Relaxed surfaces of Zr (Fm-3m)

Miller indices refer to the conventional cell with roughly a = 4.5 Å. A slab's termination, or an adsorbate's site, needn't be the most stable one. Unless it was free, the lattice is the bulk crystal's, which may come from another functional.

A (111) slab with OH added as an adsorbate (HOZr12), relaxed in RPBE with the first 6 atoms held:
14
Lattice="0 5.5908 0 -4.8417 2.7954 0 0 0 22.9065" pbc="T T F"
Zr 0 0 6.381
Zr -1.614 2.795 6.381
Zr -3.228 5.591 6.381
Zr -3.228 1.864 8.854
Zr 0 1.864 8.854
Zr -1.614 4.659 8.854
Zr -3.215 3.735 11.56
Zr -0.013 3.735 11.558
Zr -1.614 6.508 11.558
Zr -4.83 2.803 14.036
Zr -1.614 2.78 14.037
Zr -3.241 5.598 14.036
O -1.615 4.658 15.319
H -1.614 4.659 16.289

A (111) slab with OH added as an adsorbate (HOZr12), relaxed in RPBE with the first 6 atoms held:
14
Lattice="0 5.5908 0 -4.8417 2.7954 0 0 0 22.9065" pbc="T T F"
Zr 0 0 6.381
Zr -1.614 2.795 6.381
Zr -3.228 5.591 6.381
Zr -3.228 1.864 8.854
Zr 0 1.864 8.854
Zr -1.614 4.659 8.854
Zr -4.84 6.521 11.55
Zr -3.226 3.725 11.551
Zr -1.612 6.52 11.601
Zr -1.614 2.776 14.08
Zr -3.212 5.601 14.079
Zr -0.019 5.6 14.085
O -1.616 6.521 15.432
H -1.615 0.934 16.402
